Relaxed point defects in NiPt2Hf3Sn3 (Imm2)

Each is one defect in a periodic cell, named by the atoms that it adds and removes. Nearby atoms may have rearranged, and its site needn't be the most stable one. Unless it was free, the lattice is the bulk crystal's, which may come from another functional.

One Ni vacancy (Hf24Ni7Pt16Sn24), relaxed in r2SCAN:
71
Lattice="8.8524 0 -6.2766 -17.7048 0 0 0 13.2675 0" pbc="T T T"
Ni -4.42 0 -6.276
Ni 0 0 -6.273
Ni 4.42 0 -6.276
Pt -8.852 4.425 -6.273
Pt -8.852 8.843 -6.273
Sn -6.642 0 -4.795
Sn -2.21 0 -4.782
Sn 2.21 0 -4.782
Sn 6.642 0 -4.795
Hf -8.852 2.118 -4.774
Hf -8.852 11.149 -4.774
Hf -4.424 2.174 -4.728
Hf 0 2.178 -4.731
Hf 4.424 2.174 -4.728
Sn -11.061 4.48 -4.669
Sn -6.643 4.48 -4.669
Sn -2.214 4.485 -4.666
Sn 2.214 4.485 -4.666
Hf -8.852 6.634 -4.665
Hf -4.429 6.634 -4.664
Hf 0 6.634 -4.663
Hf 4.429 6.634 -4.664
Sn -11.061 8.787 -4.669
Sn -6.643 8.787 -4.669
Sn -2.214 8.782 -4.666
Sn 2.214 8.782 -4.666
Hf -4.424 11.094 -4.728
Hf 0 11.09 -4.731
Hf 4.424 11.094 -4.728
Pt -11.059 2.209 -3.142
Pt -6.646 2.209 -3.142
Pt -2.217 2.199 -3.141
Pt 2.217 2.199 -3.141
Ni -11.065 6.634 -3.138
Ni -6.64 6.634 -3.138
Ni -2.212 6.634 -3.133
Ni 2.212 6.634 -3.133
Pt -11.059 11.058 -3.142
Pt -6.646 11.058 -3.142
Pt -2.217 11.069 -3.141
Pt 2.217 11.069 -3.141
Hf -11.066 4.454 -1.595
Hf -6.639 4.454 -1.595
Hf -2.212 4.455 -1.594
Hf 2.212 4.455 -1.594
Sn -13.279 6.634 -1.648
Sn -8.852 6.634 -1.648
Sn -4.426 6.634 -1.648
Sn 0 6.634 -1.642
Hf -11.066 8.813 -1.595
Hf -6.639 8.813 -1.595
Hf -2.212 8.813 -1.594
Hf 2.212 8.813 -1.594
Hf -15.543 0 -1.486
Hf -11.066 0 -1.523
Hf -6.639 0 -1.523
Hf -2.162 0 -1.486
Sn -13.283 2.137 -1.528
Sn -8.852 2.144 -1.535
Sn -4.422 2.137 -1.528
Sn 0 2.123 -1.515
Sn -13.283 11.131 -1.528
Sn -8.852 11.123 -1.535
Sn -4.422 11.131 -1.528
Sn 0 11.144 -1.515
Pt -13.28 4.425 -0.004
Pt -8.852 4.427 -0.004
Pt -4.425 4.425 -0.004
Pt -13.28 8.842 -0.004
Pt -8.852 8.84 -0.004
Pt -4.425 8.842 -0.004
